Relaxed crystal structures

AgPS3 (C2/m), relaxed in r2SCAN+rVV10:
{"group": "I2/m", "cell": {"a": 6.81, "b": 6.877, "c": 8.964, "beta": 89.66}, "sites": [["Ag", "4h", 0.5, 0.2225, 0], ["P", "4i", 0.9366, 0, 0.1554], ["S", "4i", 0.6498, 0, 0.2105], ["S", "4i", 0.1315, 0, 0.3203], ["S", "4g", 0, 0.2263, 0]]}

Ag2PS3 (P312), relaxed in r2SCAN+rVV10:
{"group": "P312", "cell": {"a": 6.224, "c": 7.7}, "sites": [["Ag", "3k", 0.1717, 0.8283, 0.5], ["Ag", "1e", "2/3", "1/3", 0], ["P", "2g", 0, 0, 0.1453], ["S", "6l", 0.3076, -0.0185, 0.21]]}

Ag2AuPS4 (C2), relaxed in r2SCAN+rVV10:
{"group": "C2", "cell": {"a": 10.894, "b": 6.568, "c": 5.812, "beta": 124.84}, "sites": [["Au", "2a", 0, 0.39, 0], ["Ag", "4c", 0.1655, 0.1511, 0.5764], ["P", "2b", 0, 0.6408, 0.5], ["S", "4c", 0.149, 0.4449, 0.8368], ["S", "4c", 0.1035, 0.8127, 0.3699]]}
